Relaxed structures from a DFT study of NF3 adsorbed on Si(100)-(2×1), with one OH and one H on each dimer, and every OH on the same side of the row

They can include metastable forms and reference structures, such as a clean host or a free molecule. Learned potentials proposed many of the starting structures, and made any amorphous part.

A slab (F3H24NO4Si56), relaxed in r2SCAN+rVV10 with the first 32 atoms held:
88
Lattice="10.8715 0 0 0 10.8715 0 0 0 28" pbc="T T F"
H 0.806 0.806 5.006
H 6.239 0.804 5
H 1.912 1.912 5.006
H 7.35 1.914 5
H 3.524 3.524 5.006
H 8.957 3.522 5
H 4.63 4.63 5.006
H 10.068 4.632 5
H 0.804 6.239 5
H 6.242 6.242 5.006
H 7.348 7.348 5.006
H 1.914 7.35 5
H 3.522 8.957 5
H 8.959 8.959 5.006
H 4.632 10.068 5
H 10.066 10.066 5.006
Si 0 0 5.928
Si 5.436 0 5.928
Si 2.718 2.718 5.928
Si 8.154 2.718 5.928
Si 0 5.436 5.928
Si 5.436 5.436 5.928
Si 2.718 8.154 5.928
Si 8.154 8.154 5.928
Si 4.077 1.359 7.287
Si 9.513 1.359 7.287
Si 1.359 4.077 7.287
Si 6.795 4.077 7.287
Si 4.077 6.795 7.287
Si 9.513 6.795 7.287
Si 1.359 9.513 7.287
Si 6.795 9.513 7.287
Si 8.133 0.023 8.643
Si 5.458 2.701 8.644
Si 10.849 2.74 8.643
Si 8.172 5.413 8.644
Si 2.696 5.46 8.644
Si 0.026 8.134 8.644
Si 5.411 8.176 8.644
Si 2.738 10.846 8.644
Si 1.354 1.353 9.921
Si 4.08 4.084 9.925
Si 6.785 6.79 9.924
Si 9.517 9.516 9.921
Si 6.796 1.362 10.076
Si 9.513 4.077 10.076
Si 1.366 6.801 10.082
Si 4.072 9.506 10.081
Si 2.733 2.701 11.226
Si 8.17 8.136 11.223
Si 5.432 5.437 11.264
Si 0.004 10.865 11.255
Si 8.159 2.715 11.476
Si 0.007 5.436 11.466
Si 2.725 8.149 11.499
Si 5.437 10.867 11.464
Si 9.578 1.287 12.739
Si 4.013 1.417 12.72
Si 1.433 3.993 12.691
Si 6.735 4.142 12.728
Si 9.453 6.858 12.721
Si 6.869 9.427 12.685
Si 1.293 9.581 12.745
Si 4.144 6.72 12.776
Si 2.216 0.516 13.942
Si 0.502 2.226 13.942
Si 4.946 3.205 13.931
Si 3.207 4.885 13.948
Si 7.665 5.933 13.937
Si 10.358 8.657 13.939
Si 8.631 10.352 13.932
Si 5.965 7.656 13.953
H 2.587 0.182 15.349
H 5.301 2.838 15.336
H 8.036 5.571 15.338
H 10.685 8.29 15.348
O 0.02 2.657 15.475
O 2.63 5.15 15.492
O 5.551 8.106 15.501
O 8.052 10.688 15.461
F 2.6 8.287 15.653
H 0.574 3.315 15.908
H 6.106 8.791 15.89
H 8.596 0.391 16.008
H 3.24 5.567 16.11
N 2.949 7.774 16.885
F 1.715 7.676 17.507
F 3.489 8.872 17.513

A slab (F3H24NO4Si56), relaxed in r2SCAN+rVV10 with the first 32 atoms held:
88
Lattice="10.8715 0 0 0 10.8715 0 0 0 28" pbc="T T F"
H 0.806 0.806 5.006
H 6.239 0.804 5
H 1.912 1.912 5.006
H 7.35 1.914 5
H 3.524 3.524 5.006
H 8.957 3.522 5
H 4.63 4.63 5.006
H 10.068 4.632 5
H 0.804 6.239 5
H 6.242 6.242 5.006
H 7.348 7.348 5.006
H 1.914 7.35 5
H 3.522 8.957 5
H 8.959 8.959 5.006
H 4.632 10.068 5
H 10.066 10.066 5.006
Si 0 0 5.928
Si 5.436 0 5.928
Si 2.718 2.718 5.928
Si 8.154 2.718 5.928
Si 0 5.436 5.928
Si 5.436 5.436 5.928
Si 2.718 8.154 5.928
Si 8.154 8.154 5.928
Si 4.077 1.359 7.287
Si 9.513 1.359 7.287
Si 1.359 4.077 7.287
Si 6.795 4.077 7.287
Si 4.077 6.795 7.287
Si 9.513 6.795 7.287
Si 1.359 9.513 7.287
Si 6.795 9.513 7.287
Si 8.132 0.024 8.643
Si 5.459 2.699 8.644
Si 10.848 2.74 8.643
Si 8.172 5.413 8.644
Si 2.697 5.459 8.644
Si 0.025 8.134 8.643
Si 5.413 8.176 8.644
Si 2.739 10.847 8.643
Si 1.355 1.354 9.919
Si 4.081 4.082 9.924
Si 6.788 6.791 9.925
Si 9.517 9.517 9.92
Si 6.798 1.363 10.08
Si 9.511 4.077 10.078
Si 1.365 6.799 10.08
Si 4.076 9.511 10.081
Si 2.734 2.698 11.227
Si 8.172 8.138 11.228
Si 5.437 5.433 11.261
Si 0.004 10.867 11.251
Si 8.158 2.717 11.484
Si 0.006 5.435 11.466
Si 2.726 8.15 11.49
Si 5.441 10.87 11.47
Si 9.582 1.287 12.741
Si 4.017 1.423 12.727
Si 1.436 3.992 12.688
Si 6.732 4.146 12.739
Si 9.455 6.859 12.723
Si 6.875 9.43 12.694
Si 1.296 9.582 12.734
Si 4.146 6.721 12.76
Si 2.22 0.508 13.941
Si 0.509 2.224 13.945
Si 4.935 3.219 13.944
Si 3.196 4.907 13.948
Si 7.665 5.941 13.942
Si 10.373 8.654 13.939
Si 8.643 10.351 13.941
Si 5.953 7.662 13.952
H 2.588 0.145 15.344
H 5.29 2.842 15.346
H 8.063 5.572 15.335
H 10.73 8.286 15.343
O 0.031 2.662 15.477
O 2.582 5.217 15.465
O 5.488 8.12 15.483
O 8.07 10.696 15.47
H 0.578 3.333 15.9
H 6.027 8.809 15.887
H 8.615 0.405 16.009
H 3.136 5.714 16.075
N 5.763 5.591 17.067
F 6.015 4.386 17.686
F 4.55 5.957 17.661
F 6.642 6.424 17.709

A slab (F3H24NO4Si56), relaxed in r2SCAN+rVV10 with the first 32 atoms held:
88
Lattice="10.8715 0 0 0 10.8715 0 0 0 28" pbc="T T F"
H 0.806 0.806 5.006
H 6.239 0.804 5
H 1.912 1.912 5.006
H 7.35 1.914 5
H 3.524 3.524 5.006
H 8.957 3.522 5
H 4.63 4.63 5.006
H 10.068 4.632 5
H 0.804 6.239 5
H 6.242 6.242 5.006
H 7.348 7.348 5.006
H 1.914 7.35 5
H 3.522 8.957 5
H 8.959 8.959 5.006
H 4.632 10.068 5
H 10.066 10.066 5.006
Si 0 0 5.928
Si 5.436 0 5.928
Si 2.718 2.718 5.928
Si 8.154 2.718 5.928
Si 0 5.436 5.928
Si 5.436 5.436 5.928
Si 2.718 8.154 5.928
Si 8.154 8.154 5.928
Si 4.077 1.359 7.287
Si 9.513 1.359 7.287
Si 1.359 4.077 7.287
Si 6.795 4.077 7.287
Si 4.077 6.795 7.287
Si 9.513 6.795 7.287
Si 1.359 9.513 7.287
Si 6.795 9.513 7.287
Si 8.126 0.028 8.646
Si 5.47 2.691 8.639
Si 10.862 2.735 8.644
Si 2.698 5.46 8.64
Si 0.004 8.155 8.621
Si 5.413 8.168 8.646
Si 8.167 5.415 8.654
Si 2.741 10.841 8.657
Si 1.375 1.367 9.94
Si 4.089 4.072 9.908
Si 9.518 9.533 9.924
Si 1.32 6.809 10.03
Si 6.774 6.79 9.95
Si 6.793 1.355 10.094
Si 9.521 4.072 10.067
Si 4.073 9.477 10.095
Si 8.183 8.137 11.224
Si 0.008 0.016 11.258
Si 2.769 2.714 11.25
Si 5.443 5.395 11.292
Si 0.008 5.448 11.449
Si 5.397 0.004 11.481
Si 8.171 2.732 11.47
Si 2.641 8.142 11.474
Si 3.739 6.352 12.599
Si 9.648 1.377 12.741
Si 1.58 4.161 12.663
Si 9.486 6.886 12.728
Si 6.911 9.474 12.657
Si 4.066 1.475 12.78
Si 6.728 4.103 12.76
Si 1.298 9.633 12.762
N 2.823 5.176 13.453
F 4.651 7.23 13.907
Si 8.682 10.417 13.924
Si 2.236 0.573 13.968
Si 0.592 2.373 13.955
Si 7.758 5.857 13.956
Si 10.383 8.693 13.955
Si 5.148 3.071 14.143
Si 6.343 7.766 14.183
H 5.943 2.276 15.136
Si 3.297 4.488 15.089
H 8.174 5.479 15.338
H 2.56 0.147 15.359
H 10.718 8.322 15.36
O 8.022 10.696 15.435
O 0.031 2.829 15.451
H 0.35 3.702 15.726
F 1.865 5.075 15.741
O 6.213 8.309 15.705
O 3.003 2.98 15.764
F 4.257 5.511 15.869
H 6.57 9.194 15.874
H 8.448 0.476 16
H 2.275 2.942 16.398
